Mg3Y3AgSi2 (P-62m)

Mg3Y3AgSi2 was built from Mg3Y3CuSi2 (P-62m; itself a constructed crystal) by replacing Cu by Ag.

r2SCAN: meta-GGA DFT (our DFT code), gave the structure
PBEsol: plane-wave DFT (our DFT code), relaxed for itself
PET-OMat-S: machine-learned potential, relaxed for itself

Computing times, on virtual CPUs of a shared Intel Xeon server
Method | k-points | One run
r2SCAN (our DFT code) | 5×5×8 | 93 s on 1 CPU
PBEsol (our DFT code) | 5×5×8 | 54 s on 1 CPU
rSCAN (GPAW) | 5×5×8 | not given
HSE06 (our DFT code) | 5×5×8 | 1.7 min on 6 CPUs
HSEsol (our DFT code) | 5×5×8 | 1.8 min on 6 CPUs
PET-OMat-S | n/a | under 1 s on 1 CPU
One run is the wall time to compute the 9-atom cell from scratch, at fixed geometry with those k-points, plus any analysis of its bands, orbitals and charges, which differs between methods.

The density of states is a broadened average over interpolated bands, and can be 20% or more from the value at the Fermi level itself.

The crystal is hexagonal (P-62m). Its primitive cell in fractional coordinates:
a, b, c = 7.247, 7.247, 4.329 Å; α, β, γ = 90°, 90°, 120°
Mg 0.7533 0 0.5
Mg 0.2467 0.2467 0.5
Mg 0 0.7533 0.5
Si 0.3333 0.6667 0.5
Si 0.6667 0.3333 0.5
Ag 0 0 0
Y 0.4233 0 0
Y 0.5767 0.5767 0
Y 0 0.4233 0

Property | r2SCAN | PBEsol | PET-OMat-S
Formation energy (eV/atom) | −0.604 | −0.586 | −0.551
Volume per atom (Å³) | 21.88 | 21.27 | 21.99
Bulk modulus (GPa) | n/a | 75 | 69
Density of states at E_F (states/eV per atom) | 0.30 | 0.34 | n/a
Shear modulus (GPa) | n/a | 51 | 47
Debye temperature from elasticity (K) | n/a | 408 | 394
Highest phonon at Γ (cm⁻¹) | n/a | 298 | 290

It has no band gap in r2SCAN, and the states at the Fermi level are mainly Y d. It has none in HSE06 or HSEsol either.

At 0 K, r2SCAN finds no imaginary vibration in a supercell of 108 atoms.